Relaxed structures: I4/mmm In(101) on R-3m CuFeO2(01-12)

7 cells of In(101) on 2 of CuFeO2(01-12), with [10-1] along [2-1-10]; the film is strained by +4.2% and +3.7% in the plane and −6.7% along its normal. The learned potential PET-MAD placed the film on the substrate, for up to three pairs of terminations. DFT then relaxed up to 6 Å on each side of the interface, with the rest of the substrate held and the rest of the film rigid, and the same atoms of each slab alone.

The interface (Cu36Fe36In35O72), relaxed in r2SCAN+rVV10:
179
Lattice="-6.0033 0 0 -3.0016 -11.9999 0 0 0 48" pbc="T T F"
O -7.506 -7.272 7.43
O -4.504 -7.272 7.43
O -4.505 -1.272 7.429
O -1.503 -1.272 7.429
Cu -7.503 -9.049 7.99
Cu -4.501 -9.049 7.99
Fe -6.005 -6.264 7.998
Fe -3.003 -6.264 7.998
Cu -4.502 -3.049 7.99
Cu -1.5 -3.049 7.99
Fe -6.005 -0.264 7.998
Fe -3.003 -0.264 7.998
O -7.502 -10.886 8.36
O -4.501 -10.886 8.36
O -4.501 -4.886 8.36
O -1.499 -4.886 8.36
O -6.003 -6.497 9.908
O -3.001 -6.497 9.908
O -6.003 -0.497 9.909
O -3.001 -0.497 9.909
Fe -7.505 -11.265 10.332
Fe -4.503 -11.265 10.332
Fe -4.503 -5.265 10.331
Fe -1.502 -5.265 10.331
Cu -6.001 -8.281 10.401
Cu -2.999 -8.281 10.401
Cu -6.001 -2.281 10.401
Cu -2.999 -2.281 10.401
O -6.003 -10.068 10.866
O -3.001 -10.068 10.866
O -6.003 -4.068 10.866
O -3.001 -4.068 10.866
O -7.504 -11.761 12.256
O -4.503 -11.761 12.256
O -4.503 -5.761 12.256
O -1.501 -5.761 12.256
Fe -6.003 -10.505 12.783
Fe -3.002 -10.505 12.783
Cu -7.504 -7.505 12.783
Cu -4.503 -7.505 12.783
Fe -6.003 -4.505 12.783
Fe -3.002 -4.505 12.783
Cu -4.503 -1.505 12.783
Cu -1.501 -1.505 12.783
O -7.504 -9.249 13.309
O -4.503 -9.249 13.309
O -4.503 -3.249 13.309
O -1.501 -3.249 13.309
O -6.003 -11.01 14.745
O -3.002 -11.01 14.745
O -6.003 -5.01 14.745
O -3.002 -5.01 14.745
Fe -7.504 -9.754 15.271
Fe -4.503 -9.754 15.271
Cu -6.003 -6.754 15.271
Cu -3.002 -6.754 15.271
Fe -4.503 -3.754 15.271
Fe -1.501 -3.754 15.271
Cu -6.003 -0.754 15.271
Cu -3.002 -0.754 15.271
O -6.003 -8.498 15.798
O -3.002 -8.498 15.798
O -6.003 -2.498 15.798
O -3.002 -2.498 15.798
O -7.504 -10.259 17.234
O -4.503 -10.259 17.234
O -4.503 -4.259 17.234
O -1.501 -4.259 17.234
Fe -6.003 -9.003 17.76
Fe -3.002 -9.003 17.76
Cu -7.504 -6.003 17.76
Cu -4.503 -6.003 17.76
Fe -6.003 -3.003 17.76
Fe -3.002 -3.003 17.76
Cu -4.503 -0.003 17.76
Cu -1.501 -0.003 17.76
O -7.504 -7.748 18.286
O -4.503 -7.748 18.286
O -4.503 -1.748 18.286
O -1.501 -1.748 18.286
O -6.003 -9.508 19.723
O -3.002 -9.508 19.723
O -6.003 -3.508 19.723
O -3.002 -3.508 19.723
Cu -6.003 -11.252 20.249
Cu -3.002 -11.252 20.249
Fe -7.504 -8.252 20.249
Fe -4.503 -8.252 20.249
Cu -6.003 -5.253 20.249
Cu -3.002 -5.253 20.249
Fe -4.503 -2.252 20.249
Fe -1.501 -2.252 20.249
O -6.003 -6.997 20.775
O -3.002 -6.997 20.775
O -6.003 -0.997 20.775
O -3.002 -0.997 20.775
O -7.504 -8.757 22.211
O -4.503 -8.757 22.211
O -4.503 -2.757 22.211
O -1.501 -2.757 22.211
Cu -7.504 -10.502 22.738
Cu -4.503 -10.502 22.738
Fe -6.003 -7.502 22.738
Fe -3.002 -7.502 22.738
Cu -4.503 -4.502 22.738
Cu -1.501 -4.502 22.738
Fe -6.003 -1.502 22.738
Fe -3.002 -1.502 22.738
O -7.496 -6.243 23.273
O -4.5 -6.242 23.273
O -4.502 -0.247 23.26
O -1.499 -0.245 23.259
O -5.989 -8.004 24.721
O -2.988 -7.981 24.721
O -6.001 -2.015 24.711
O -2.995 -2.012 24.706
Cu -5.998 -9.751 25.2
Cu -2.99 -9.729 25.189
Fe -7.464 -6.747 25.248
Fe -4.507 -6.747 25.242
Cu -5.998 -3.748 25.234
Cu -2.983 -3.747 25.195
Fe -4.492 -0.78 25.227
Fe -1.502 -0.771 25.216
O -6.002 -11.496 25.697
O -2.995 -11.475 25.678
O -2.981 -5.472 25.724
O -5.981 -5.478 25.77
O -1.476 -1.219 27.242
O -7.479 -7.176 27.261
O -4.473 -7.181 27.26
O -4.521 -1.231 27.256
Fe -5.995 -11.913 27.646
Fe -2.995 -11.894 27.582
Cu -7.474 -8.97 27.61
Cu -4.486 -8.976 27.638
Fe -2.97 -5.907 27.619
Cu -1.437 -2.986 27.743
Fe -5.947 -5.777 27.782
Cu -4.484 -2.992 27.801
O -7.508 -10.727 28.183
O -4.481 -10.734 28.204
O -4.378 -4.74 28.415
O -1.51 -4.732 28.378
In -5.956 -7.818 29.947
In -3.329 -1.499 30.21
In -2.797 -4.474 30.284
In -7.591 -10.485 30.42
In -4.544 -10.755 30.484
In -6.293 -1.978 30.469
In -2.997 -7.568 30.672
In -6.896 -4.139 32.966
In -6.946 -7.451 33.126
In -4.051 -5.675 33.117
In -4.003 -2.342 33.148
In -4.096 -9.155 33.205
In -1.083 -0.64 33.183
In -7.054 -10.952 33.299
In -5.113 -10.872 35.643
In -8.115 -9.158 35.643
In -5.113 -7.444 35.643
In -2.111 -5.729 35.643
In -5.113 -4.015 35.643
In -2.111 -2.301 35.643
In -5.113 -0.587 35.643
In -3.132 -10.879 38.124
In -6.133 -9.165 38.124
In -3.132 -7.451 38.124
In -6.133 -5.737 38.124
In -3.132 -4.022 38.124
In -6.133 -2.308 38.124
In -3.132 -0.594 38.124
In -7.152 -10.87 40.731
In -4.151 -9.156 40.731
In -7.152 -7.442 40.731
In -4.151 -5.728 40.731
In -1.149 -4.013 40.731
In -4.151 -2.299 40.731
In -1.149 -0.585 40.731

The strained slab of I4/mmm In(101) alone (In35), relaxed in r2SCAN+rVV10:
35
Lattice="-6.0033 0 0 -3.0016 -11.9999 0 0 0 24" pbc="T T F"
In -2.884 -11.022 6.941
In -5.886 -9.308 6.941
In -2.884 -7.594 6.941
In -5.886 -5.88 6.941
In -2.884 -4.165 6.941
In -5.886 -2.451 6.941
In -2.884 -0.737 6.941
In -6.885 -11.049 9.558
In -3.884 -9.335 9.558
In -6.885 -7.621 9.558
In -3.884 -5.906 9.558
In -6.885 -4.192 9.558
In -3.884 -2.478 9.558
In -0.882 -0.764 9.558
In -4.93 -11.045 11.999
In -7.932 -9.331 11.999
In -4.93 -7.616 11.999
In -1.929 -5.902 11.999
In -4.93 -4.188 11.999
In -1.929 -2.474 11.999
In -4.93 -0.759 11.999
In -2.949 -11.052 14.481
In -5.95 -9.338 14.481
In -2.949 -7.624 14.481
In -5.95 -5.909 14.481
In -2.949 -4.195 14.481
In -5.95 -2.481 14.481
In -2.949 -0.766 14.481
In -6.969 -11.043 17.087
In -3.968 -9.329 17.087
In -6.97 -7.615 17.087
In -3.968 -5.9 17.087
In -6.97 -4.186 17.087
In -3.968 -2.472 17.087
In -0.966 -0.758 17.087
